Relaxed crystal structures

KReO3 (Pm-3m), relaxed in r2SCAN:
{"group": "Pm-3m", "cell": {"a": 3.89}, "sites": [["O", "3c", 0, 0.5, 0.5], ["K", "1a", 0, 0, 0], ["Re", "1b", 0.5, 0.5, 0.5]]}
